Relaxed structures from a DFT study of these cases:
- the etch step (*Ge)(*Si)(*SiH)SiH + H2O2(g) → (*Si)(*SiH)SiH(OH) + *Ge(OH) (H2O2 breaking the Si-Ge back bond; Ge in place of one of the site's Si neighbours) on Si(100)-(2×1), with one H on each dimer atom
- the etch step H2O2(g) → H2O (near the surface, with no covalent bond to it) + O (on its neighbour Ge and a further Si), with the surface's Ge-Si parted (the first reaction of H2O2 near the Si-Ge back bond of (*Ge)(*Si)(*SiH)SiH; Ge in place of one of the site's Si neighbours) on Si(100)-(2×1), with one H on each dimer atom

They can include metastable forms and reference structures, such as a clean host or a free molecule. Learned potentials proposed many of the starting structures, and made any amorphous part.

A slab (GeH26O2Si55), relaxed in r2SCAN+rVV10 with the first 32 atoms held:
84
Lattice="10.8715 0 0 0 10.8715 0 0 0 25" pbc="T T F"
H 0.806 0.806 6.005
H 6.239 0.804 6
H 1.912 1.912 6.005
H 7.35 1.914 6
H 3.524 3.524 6.005
H 8.957 3.522 6
H 4.63 4.63 6.005
H 10.068 4.632 6
H 0.804 6.239 6
H 6.242 6.242 6.005
H 7.348 7.348 6.005
H 1.914 7.35 6
H 3.522 8.957 6
H 8.959 8.959 6.005
H 4.632 10.068 6
H 10.066 10.066 6.005
Si 0 0 6.928
Si 5.436 0 6.928
Si 2.718 2.718 6.928
Si 8.154 2.718 6.928
Si 0 5.436 6.928
Si 5.436 5.436 6.928
Si 2.718 8.154 6.928
Si 8.154 8.154 6.928
Si 4.077 1.359 8.287
Si 9.513 1.359 8.287
Si 1.359 4.077 8.287
Si 6.795 4.077 8.287
Si 4.077 6.795 8.287
Si 9.513 6.795 8.287
Si 1.359 9.513 8.287
Si 6.795 9.513 8.287
Si 8.131 0.024 9.643
Si 5.459 2.696 9.644
Si 10.85 2.741 9.644
Si 8.174 5.413 9.641
Si 2.696 5.458 9.644
Si 0.025 8.132 9.642
Si 5.411 8.177 9.644
Si 2.741 10.846 9.644
Si 1.361 1.358 10.918
Si 4.08 4.079 10.921
Si 6.79 6.792 10.917
Si 9.515 9.515 10.915
Si 6.795 1.359 11.084
Si 9.511 4.078 11.079
Si 1.363 6.799 11.082
Si 4.072 9.507 11.088
Si 2.727 2.711 12.228
Si 5.433 5.44 12.243
Si 8.148 8.159 12.224
Si 0.004 10.869 12.235
Si 8.156 2.72 12.482
Si 10.857 5.455 12.469
Si 2.722 8.143 12.499
Si 5.433 10.867 12.482
Si 9.584 1.278 13.722
Si 4.007 1.437 13.721
Si 6.722 4.151 13.724
Si 9.425 6.875 13.714
Si 6.864 9.432 13.719
Si 1.281 9.58 13.732
Ge 1.431 4.018 13.755
Si 4.159 6.717 13.753
Si 2.207 0.512 14.93
Si 7.65 5.941 14.942
Si 10.343 8.671 14.927
Si 8.643 10.37 14.935
Si 0.486 2.188 14.969
Si 4.943 3.217 14.95
Si 3.264 4.935 14.993
Si 5.954 7.647 14.954
H 2.598 0.136 16.33
H 5.337 2.814 16.333
H 8.045 5.566 16.332
O 2.69 8.101 16.323
H 10.661 8.293 16.342
H 8.273 10.743 16.332
H 0.117 2.542 16.371
H 2.891 5.286 16.39
H 5.609 8.033 16.352
H 2.842 9.046 16.484
H 1.193 7.663 17.376
O 2.138 7.688 17.597

A slab (GeH26O2Si55), relaxed in r2SCAN+rVV10 with the first 32 atoms held:
84
Lattice="10.8715 0 0 0 10.8715 0 0 0 25" pbc="T T F"
H 0.806 0.806 6.005
H 6.239 0.804 6
H 1.912 1.912 6.005
H 7.35 1.914 6
H 3.524 3.524 6.005
H 8.957 3.522 6
H 4.63 4.63 6.005
H 10.068 4.632 6
H 0.804 6.239 6
H 6.242 6.242 6.005
H 7.348 7.348 6.005
H 1.914 7.35 6
H 3.522 8.957 6
H 8.959 8.959 6.005
H 4.632 10.068 6
H 10.066 10.066 6.005
Si 0 0 6.928
Si 5.436 0 6.928
Si 2.718 2.718 6.928
Si 8.154 2.718 6.928
Si 0 5.436 6.928
Si 5.436 5.436 6.928
Si 2.718 8.154 6.928
Si 8.154 8.154 6.928
Si 4.077 1.359 8.287
Si 9.513 1.359 8.287
Si 1.359 4.077 8.287
Si 6.795 4.077 8.287
Si 4.077 6.795 8.287
Si 9.513 6.795 8.287
Si 1.359 9.513 8.287
Si 6.795 9.513 8.287
Si 8.131 0.024 9.641
Si 5.459 2.696 9.642
Si 10.854 2.743 9.643
Si 8.177 5.417 9.641
Si 2.695 5.458 9.648
Si 0.024 8.131 9.645
Si 5.408 8.174 9.642
Si 2.737 10.844 9.643
Si 1.361 1.358 10.918
Si 4.08 4.076 10.921
Si 6.791 6.793 10.916
Si 9.515 9.517 10.917
Si 6.794 1.359 11.08
Si 9.524 4.091 11.078
Si 1.36 6.797 11.091
Si 4.058 9.493 11.084
Si 0.002 0.002 12.236
Si 2.731 2.705 12.229
Si 5.44 5.434 12.24
Si 8.143 8.164 12.223
Si 8.171 2.731 12.459
Si 10.865 5.461 12.499
Si 2.709 8.135 12.52
Si 5.417 10.858 12.456
Si 9.587 1.304 13.706
Si 4.003 1.407 13.707
Si 6.748 4.148 13.705
Si 9.413 6.905 13.739
Si 6.838 9.438 13.698
Ge 1.458 3.998 13.786
Si 4.164 6.688 13.762
Si 1.263 9.593 13.752
H 1.119 6.572 14.826
Si 5.004 3.154 14.911
Si 7.641 5.944 14.946
Si 5.945 7.653 14.949
Si 10.276 8.753 14.949
Si 8.583 10.431 14.899
Si 2.217 0.498 14.957
Si 0.491 2.174 14.984
Si 3.342 4.862 15.017
O 1.407 6.836 15.718
H 2.614 0.113 16.344
H 5.409 2.749 16.291
H 8.031 5.569 16.339
H 5.58 8.042 16.343
H 8.203 10.811 16.292
H 0.103 2.536 16.377
H 10.495 8.48 16.403
H 3.095 5.105 16.459
O 0.566 5.993 16.535
H 10.766 6.64 16.814

A slab (GeH26O2Si55), relaxed in r2SCAN+rVV10 with the first 32 atoms held:
84
Lattice="10.8715 0 0 0 10.8715 0 0 0 25" pbc="T T F"
H 0.806 0.806 6.005
H 6.239 0.804 6
H 1.912 1.912 6.005
H 7.35 1.914 6
H 3.524 3.524 6.005
H 8.957 3.522 6
H 4.63 4.63 6.005
H 10.068 4.632 6
H 0.804 6.239 6
H 6.242 6.242 6.005
H 7.348 7.348 6.005
H 1.914 7.35 6
H 3.522 8.957 6
H 8.959 8.959 6.005
H 4.632 10.068 6
H 10.066 10.066 6.005
Si 0 0 6.928
Si 5.436 0 6.928
Si 2.718 2.718 6.928
Si 8.154 2.718 6.928
Si 0 5.436 6.928
Si 5.436 5.436 6.928
Si 2.718 8.154 6.928
Si 8.154 8.154 6.928
Si 4.077 1.359 8.287
Si 9.513 1.359 8.287
Si 1.359 4.077 8.287
Si 6.795 4.077 8.287
Si 4.077 6.795 8.287
Si 9.513 6.795 8.287
Si 1.359 9.513 8.287
Si 6.795 9.513 8.287
Si 8.13 0.024 9.643
Si 5.459 2.696 9.644
Si 10.85 2.742 9.644
Si 8.176 5.413 9.642
Si 2.695 5.457 9.644
Si 0.023 8.131 9.642
Si 5.412 8.177 9.643
Si 2.741 10.847 9.643
Si 1.362 1.36 10.917
Si 4.075 4.073 10.92
Si 6.793 6.794 10.917
Si 9.512 9.512 10.916
Si 6.796 1.36 11.085
Si 9.514 4.082 11.082
Si 1.357 6.794 11.082
Si 4.075 9.511 11.085
Si 0.001 0 12.228
Si 2.721 2.712 12.235
Si 5.435 5.434 12.233
Si 8.149 8.156 12.232
Si 5.432 0.003 12.484
Si 8.161 2.72 12.481
Si 10.858 5.452 12.483
Si 2.719 8.145 12.484
Si 9.593 1.282 13.722
Si 4.001 1.436 13.728
Si 6.72 4.148 13.719
Si 4.156 6.713 13.73
Si 9.433 6.88 13.731
Si 6.867 9.441 13.72
Si 1.288 9.589 13.717
Ge 1.427 4.013 13.773
Si 2.217 0.493 14.948
Si 7.631 5.952 14.93
Si 5.936 7.659 14.941
Si 10.354 8.683 14.927
Si 8.649 10.377 14.934
Si 0.497 2.172 14.982
Si 4.942 3.22 14.95
Si 3.261 4.939 14.989
H 2.6 0.09 16.334
H 5.342 2.827 16.334
H 7.996 5.574 16.336
H 5.564 8.027 16.339
H 10.724 8.359 16.341
H 8.279 10.75 16.332
H 0.112 2.507 16.381
H 2.913 5.322 16.386
O 0.069 5.462 16.421
H 9.997 5.367 16.623
H 0.622 6.995 17.363
O 0.555 6.069 17.643

A slab (GeH26O2Si55), relaxed in r2SCAN+rVV10 with the first 32 atoms held:
84
Lattice="10.8715 0 0 0 10.8715 0 0 0 25" pbc="T T F"
H 0.806 0.806 6.005
H 6.239 0.804 6
H 1.912 1.912 6.005
H 7.35 1.914 6
H 3.524 3.524 6.005
H 8.957 3.522 6
H 4.63 4.63 6.005
H 10.068 4.632 6
H 0.804 6.239 6
H 6.242 6.242 6.005
H 7.348 7.348 6.005
H 1.914 7.35 6
H 3.522 8.957 6
H 8.959 8.959 6.005
H 4.632 10.068 6
H 10.066 10.066 6.005
Si 0 0 6.928
Si 5.436 0 6.928
Si 2.718 2.718 6.928
Si 8.154 2.718 6.928
Si 0 5.436 6.928
Si 5.436 5.436 6.928
Si 2.718 8.154 6.928
Si 8.154 8.154 6.928
Si 4.077 1.359 8.287
Si 9.513 1.359 8.287
Si 1.359 4.077 8.287
Si 6.795 4.077 8.287
Si 4.077 6.795 8.287
Si 9.513 6.795 8.287
Si 1.359 9.513 8.287
Si 6.795 9.513 8.287
Si 8.13 0.023 9.643
Si 5.459 2.696 9.644
Si 10.85 2.742 9.644
Si 8.176 5.413 9.642
Si 2.695 5.457 9.645
Si 0.023 8.131 9.642
Si 5.412 8.177 9.643
Si 2.741 10.847 9.643
Si 1.362 1.359 10.918
Si 4.075 4.073 10.92
Si 6.793 6.794 10.917
Si 9.512 9.512 10.916
Si 6.796 1.36 11.084
Si 9.514 4.082 11.082
Si 1.357 6.794 11.082
Si 4.075 9.511 11.085
Si 0.001 0 12.23
Si 2.722 2.711 12.235
Si 5.435 5.434 12.233
Si 8.15 8.156 12.232
Si 5.432 0.003 12.484
Si 8.161 2.72 12.481
Si 10.858 5.452 12.484
Si 2.719 8.145 12.485
Si 9.593 1.282 13.723
Si 4.002 1.436 13.728
Si 6.72 4.147 13.719
Si 4.156 6.713 13.73
Si 9.432 6.879 13.732
Si 6.867 9.441 13.719
Si 1.288 9.588 13.718
Ge 1.428 4.013 13.773
Si 2.218 0.492 14.948
Si 7.629 5.952 14.929
Si 5.935 7.66 14.941
Si 10.353 8.682 14.927
Si 8.649 10.376 14.935
Si 0.498 2.171 14.981
Si 4.942 3.221 14.951
Si 3.261 4.94 14.991
H 2.604 0.093 16.335
H 5.342 2.827 16.334
H 7.994 5.571 16.334
H 5.568 8.03 16.34
H 10.724 8.36 16.342
H 8.278 10.748 16.333
H 0.112 2.506 16.381
H 2.91 5.321 16.387
O 0.043 5.442 16.351
H 9.976 5.268 16.523
H 0.449 6.969 17.373
O 0.447 6.028 17.612

A slab (GeH26O2Si55), relaxed in r2SCAN+rVV10 with the first 32 atoms held:
84
Lattice="10.8715 0 0 0 10.8715 0 0 0 25" pbc="T T F"
H 0.806 0.806 6.005
H 6.239 0.804 6
H 1.912 1.912 6.005
H 7.35 1.914 6
H 3.524 3.524 6.005
H 8.957 3.522 6
H 4.63 4.63 6.005
H 10.068 4.632 6
H 0.804 6.239 6
H 6.242 6.242 6.005
H 7.348 7.348 6.005
H 1.914 7.35 6
H 3.522 8.957 6
H 8.959 8.959 6.005
H 4.632 10.068 6
H 10.066 10.066 6.005
Si 0 0 6.928
Si 5.436 0 6.928
Si 2.718 2.718 6.928
Si 8.154 2.718 6.928
Si 0 5.436 6.928
Si 5.436 5.436 6.928
Si 2.718 8.154 6.928
Si 8.154 8.154 6.928
Si 4.077 1.359 8.287
Si 9.513 1.359 8.287
Si 1.359 4.077 8.287
Si 6.795 4.077 8.287
Si 4.077 6.795 8.287
Si 9.513 6.795 8.287
Si 1.359 9.513 8.287
Si 6.795 9.513 8.287
Si 8.131 0.023 9.644
Si 5.46 2.695 9.643
Si 10.849 2.743 9.644
Si 8.175 5.414 9.643
Si 2.692 5.458 9.644
Si 0.022 8.133 9.642
Si 5.414 8.176 9.644
Si 2.742 10.846 9.643
Si 1.361 1.358 10.915
Si 4.079 4.077 10.916
Si 6.797 6.796 10.921
Si 9.51 9.51 10.919
Si 6.798 1.361 11.085
Si 9.512 4.081 11.082
Si 1.352 6.794 11.081
Si 4.077 9.51 11.084
Si 0.001 0 12.229
Si 2.731 2.705 12.227
Si 5.436 5.434 12.233
Si 8.157 8.15 12.242
Si 8.157 2.724 12.485
Si 10.846 5.459 12.484
Si 2.716 8.145 12.48
Si 5.44 10.87 12.483
Si 9.582 1.275 13.723
Si 4.01 1.433 13.724
Ge 1.431 4.014 13.749
Si 6.725 4.16 13.725
Si 4.157 6.721 13.724
Si 6.869 9.436 13.723
Si 1.282 9.582 13.714
Si 9.424 6.871 13.754
Si 2.229 0.481 14.938
Si 0.51 2.157 14.949
Si 4.95 3.217 14.944
Si 5.938 7.652 14.941
Si 10.363 8.671 14.941
Si 8.654 10.365 14.944
Si 3.27 4.935 14.971
Si 7.632 5.946 14.966
H 2.604 0.1 16.332
H 5.335 2.828 16.334
O 10.761 5.372 16.303
H 5.545 8.039 16.33
H 10.763 8.343 16.343
H 8.282 10.75 16.338
H 0.146 2.51 16.362
H 2.91 5.305 16.372
H 7.962 5.569 16.366
H 0.214 4.493 16.553
O 10.333 5.874 17.597
H 0.052 6.635 17.682

A slab (GeH26O2Si55), relaxed in r2SCAN+rVV10 with the first 32 atoms held:
84
Lattice="10.8715 0 0 0 10.8715 0 0 0 25" pbc="T T F"
H 0.806 0.806 6.005
H 6.239 0.804 6
H 1.912 1.912 6.005
H 7.35 1.914 6
H 3.524 3.524 6.005
H 8.957 3.522 6
H 4.63 4.63 6.005
H 10.068 4.632 6
H 0.804 6.239 6
H 6.242 6.242 6.005
H 7.348 7.348 6.005
H 1.914 7.35 6
H 3.522 8.957 6
H 8.959 8.959 6.005
H 4.632 10.068 6
H 10.066 10.066 6.005
Si 0 0 6.928
Si 5.436 0 6.928
Si 2.718 2.718 6.928
Si 8.154 2.718 6.928
Si 0 5.436 6.928
Si 5.436 5.436 6.928
Si 2.718 8.154 6.928
Si 8.154 8.154 6.928
Si 4.077 1.359 8.287
Si 9.513 1.359 8.287
Si 1.359 4.077 8.287
Si 6.795 4.077 8.287
Si 4.077 6.795 8.287
Si 9.513 6.795 8.287
Si 1.359 9.513 8.287
Si 6.795 9.513 8.287
Si 8.13 0.026 9.643
Si 5.46 2.696 9.644
Si 10.849 2.741 9.644
Si 8.173 5.413 9.642
Si 2.697 5.457 9.644
Si 0.025 8.132 9.641
Si 5.412 8.176 9.644
Si 2.741 10.845 9.643
Si 1.36 1.357 10.916
Si 4.08 4.077 10.922
Si 6.79 6.791 10.92
Si 9.515 9.516 10.912
Si 6.795 1.361 11.086
Si 9.507 4.076 11.08
Si 1.362 6.797 11.08
Si 4.077 9.509 11.087
Si 2.726 2.708 12.226
Si 5.436 5.433 12.248
Si 8.15 8.161 12.221
Si 0.003 10.87 12.233
Si 5.433 0.003 12.484
Si 8.154 2.72 12.491
Si 10.855 5.453 12.465
Si 2.722 8.146 12.492
Si 9.589 1.276 13.726
Si 4.002 1.438 13.726
Ge 1.429 4.016 13.748
Si 6.721 4.15 13.743
Si 4.155 6.713 13.748
Si 9.431 6.881 13.709
Si 6.873 9.44 13.715
Si 1.285 9.585 13.724
Si 2.216 0.497 14.945
Si 7.661 5.947 14.944
Si 5.957 7.652 14.937
Si 10.363 8.659 14.938
Si 8.659 10.36 14.939
Si 0.497 2.18 14.966
Si 4.932 3.217 14.963
Si 3.249 4.936 14.997
H 2.602 0.111 16.335
H 5.322 2.786 16.338
H 8.081 5.594 16.332
H 5.597 8.066 16.33
H 10.734 8.273 16.332
H 8.277 10.734 16.334
H 0.117 2.544 16.364
H 2.826 5.304 16.375
O 5.47 5.438 17.387
H 5.618 6.3 17.8
O 4.705 4.767 18.424
H 5.313 4.048 18.639

A slab (GeH26O2Si55), relaxed in r2SCAN+rVV10 with the first 32 atoms held:
84
Lattice="10.8715 0 0 0 10.8715 0 0 0 25" pbc="T T F"
H 0.806 0.806 6.005
H 6.239 0.804 6
H 1.912 1.912 6.005
H 7.35 1.914 6
H 3.524 3.524 6.005
H 8.957 3.522 6
H 4.63 4.63 6.005
H 10.068 4.632 6
H 0.804 6.239 6
H 6.242 6.242 6.005
H 7.348 7.348 6.005
H 1.914 7.35 6
H 3.522 8.957 6
H 8.959 8.959 6.005
H 4.632 10.068 6
H 10.066 10.066 6.005
Si 0 0 6.928
Si 5.436 0 6.928
Si 2.718 2.718 6.928
Si 8.154 2.718 6.928
Si 0 5.436 6.928
Si 5.436 5.436 6.928
Si 2.718 8.154 6.928
Si 8.154 8.154 6.928
Si 4.077 1.359 8.287
Si 9.513 1.359 8.287
Si 1.359 4.077 8.287
Si 6.795 4.077 8.287
Si 4.077 6.795 8.287
Si 9.513 6.795 8.287
Si 1.359 9.513 8.287
Si 6.795 9.513 8.287
Si 8.13 0.024 9.643
Si 5.459 2.695 9.644
Si 10.85 2.742 9.644
Si 8.176 5.413 9.642
Si 2.695 5.457 9.644
Si 0.023 8.131 9.642
Si 5.412 8.177 9.643
Si 2.741 10.847 9.643
Si 1.362 1.36 10.917
Si 4.075 4.073 10.92
Si 6.793 6.794 10.917
Si 9.512 9.512 10.916
Si 6.796 1.36 11.085
Si 9.514 4.082 11.082
Si 1.357 6.794 11.082
Si 4.076 9.511 11.085
Si 0.002 0 12.229
Si 2.722 2.712 12.235
Si 5.435 5.434 12.232
Si 8.149 8.157 12.232
Si 5.433 0.003 12.485
Si 8.162 2.72 12.481
Si 10.858 5.452 12.483
Si 2.719 8.145 12.484
Si 9.593 1.282 13.722
Si 4.002 1.436 13.728
Si 6.72 4.147 13.719
Si 4.155 6.713 13.729
Si 9.432 6.881 13.731
Si 6.867 9.441 13.72
Si 1.288 9.588 13.717
Ge 1.426 4.013 13.774
Si 2.217 0.492 14.947
Si 7.63 5.952 14.928
Si 5.935 7.659 14.941
Si 10.354 8.682 14.927
Si 8.65 10.377 14.935
Si 0.497 2.171 14.982
Si 4.942 3.221 14.951
Si 3.261 4.94 14.99
H 2.603 0.093 16.334
H 5.342 2.827 16.334
H 7.999 5.57 16.332
H 5.562 8.028 16.339
H 10.727 8.359 16.341
H 8.28 10.75 16.333
H 0.111 2.506 16.382
H 2.913 5.322 16.386
O 0.065 5.445 16.391
H 9.992 5.296 16.551
H 0.498 6.985 17.381
O 0.465 6.051 17.645

A slab (GeH26O2Si55), relaxed in r2SCAN+rVV10 with the first 32 atoms held:
84
Lattice="10.8715 0 0 0 10.8715 0 0 0 25" pbc="T T F"
H 0.806 0.806 6.005
H 6.239 0.804 6
H 1.912 1.912 6.005
H 7.35 1.914 6
H 3.524 3.524 6.005
H 8.957 3.522 6
H 4.63 4.63 6.005
H 10.068 4.632 6
H 0.804 6.239 6
H 6.242 6.242 6.005
H 7.348 7.348 6.005
H 1.914 7.35 6
H 3.522 8.957 6
H 8.959 8.959 6.005
H 4.632 10.068 6
H 10.066 10.066 6.005
Si 0 0 6.928
Si 5.436 0 6.928
Si 2.718 2.718 6.928
Si 8.154 2.718 6.928
Si 0 5.436 6.928
Si 5.436 5.436 6.928
Si 2.718 8.154 6.928
Si 8.154 8.154 6.928
Si 4.077 1.359 8.287
Si 9.513 1.359 8.287
Si 1.359 4.077 8.287
Si 6.795 4.077 8.287
Si 4.077 6.795 8.287
Si 9.513 6.795 8.287
Si 1.359 9.513 8.287
Si 6.795 9.513 8.287
Si 8.128 0.026 9.641
Si 5.459 2.701 9.643
Si 10.855 2.738 9.644
Si 8.156 5.422 9.633
Si 2.698 5.454 9.644
Si 0.032 8.128 9.636
Si 5.411 8.173 9.648
Si 2.742 10.848 9.658
Si 1.375 1.38 10.943
Si 4.104 4.104 10.927
Si 6.784 6.792 10.934
Si 9.523 9.513 10.896
Si 9.478 4.064 11.046
Si 6.783 1.359 11.08
Si 1.372 6.796 11.079
Si 4.07 9.491 11.098
Si 8.159 8.168 12.214
Si 0.014 10.856 12.223
Si 2.798 2.722 12.255
Si 5.439 5.441 12.288
Si 10.793 5.475 12.408
Si 8.142 2.718 12.48
Si 2.738 8.108 12.522
Si 5.427 10.868 12.479
Ge 1.226 3.879 13.623
Si 9.542 1.224 13.691
Si 9.417 6.877 13.715
Si 6.887 9.458 13.695
Si 1.283 9.559 13.716
Si 4.018 1.42 13.765
Si 6.722 4.13 13.756
Si 4.192 6.718 13.813
Si 2.208 0.463 14.943
Si 0.43 2.072 14.945
Si 7.645 5.954 14.946
Si 5.996 7.699 14.921
Si 10.363 8.649 14.936
Si 8.651 10.338 14.937
Si 5.007 3.129 15.037
O 2.045 4.851 15.035
Si 3.852 5.147 15.595
H 1.505 4.815 15.838
H 5.241 5.55 16.164
H 2.571 0.094 16.344
H 0.086 2.588 16.306
H 5.597 2.573 16.296
H 8.06 5.606 16.337
H 5.635 8.103 16.312
H 10.742 8.262 16.328
H 8.275 10.743 16.324
O 3.072 5.378 17.068
H 3.68 5.634 17.763
